Relaxed structures: Pm-3m NbO(100) on P-6m2 WC(10-10)

1 cell of NbO(100) on 2 of WC(10-10), with [001] along [1-213]; the film is strained by −2.4% and −4.8% in the plane and +1.6% along its normal. The learned potential PET-MAD placed the film on the substrate, for up to three pairs of terminations. DFT then relaxed up to 6 Å on each side of the interface, with the rest of the substrate held and the rest of the film rigid, and the same atoms of each slab alone.

The interface (10 C, 9 Nb, 9 O and 10 W atoms), relaxed in r2SCAN+rVV10:
38
Lattice="2.8329 2.9049 0 -2.8329 2.9049 0 0 0 38.4" pbc="T T F"
W -0.002 2.905 7.508
W 2.83 2.905 7.508
C 1.413 1.452 8.234
C 1.413 4.357 8.234
W -0.001 1.452 9.939
W -0.002 4.357 9.939
C -1.421 2.905 10.795
C 1.411 2.905 10.795
W 0 0 12.469
W 0 2.905 12.469
C -1.416 1.453 13.307
C 1.416 1.453 13.307
W 0 1.452 14.984
W 0 4.357 14.985
C -1.416 2.905 15.817
C 1.416 2.905 15.826
W 0.001 2.905 17.505
W 2.832 2.905 17.505
C -1.416 1.46 18.344
C -1.416 4.349 18.344
Nb 0 1.452 20.07
Nb 0 4.357 20.07
O 1.416 2.905 20.631
O 0 1.452 22.333
O 0 4.357 22.333
Nb -1.416 2.904 22.383
Nb 0.001 1.451 24.423
Nb 0.001 4.356 24.424
O 1.417 2.904 24.47
Nb -1.416 2.903 26.498
O 0.001 1.453 26.575
O -0.003 4.358 26.575
O 1.417 2.904 28.577
Nb 0.005 1.448 28.8
Nb 0 4.359 28.801
Nb -1.414 2.91 30.73
O 0.004 1.457 30.858
O -0.002 4.362 30.859

The strained slab of Pm-3m NbO(100) alone (9 Nb and 9 O atoms), relaxed in r2SCAN+rVV10:
18
Lattice="2.8329 2.9049 0 -2.8329 2.9049 0 0 0 25.6" pbc="T T F"
O 1.417 2.902 7.046
Nb 0.003 1.448 7.78
Nb 0 4.356 7.78
Nb -1.414 2.902 9.734
O 0.002 1.449 9.914
O 0 4.356 9.914
O 1.418 2.901 11.944
Nb 0.001 1.449 12.065
Nb 0.002 4.355 12.065
Nb -1.414 2.901 14.123
O 0.003 1.45 14.2
O -0.001 4.356 14.2
O 1.419 2.901 16.202
Nb 0.007 1.446 16.425
Nb 0.001 4.356 16.426
Nb -1.412 2.908 18.355
O 0.006 1.454 18.483
O 0 4.36 18.484
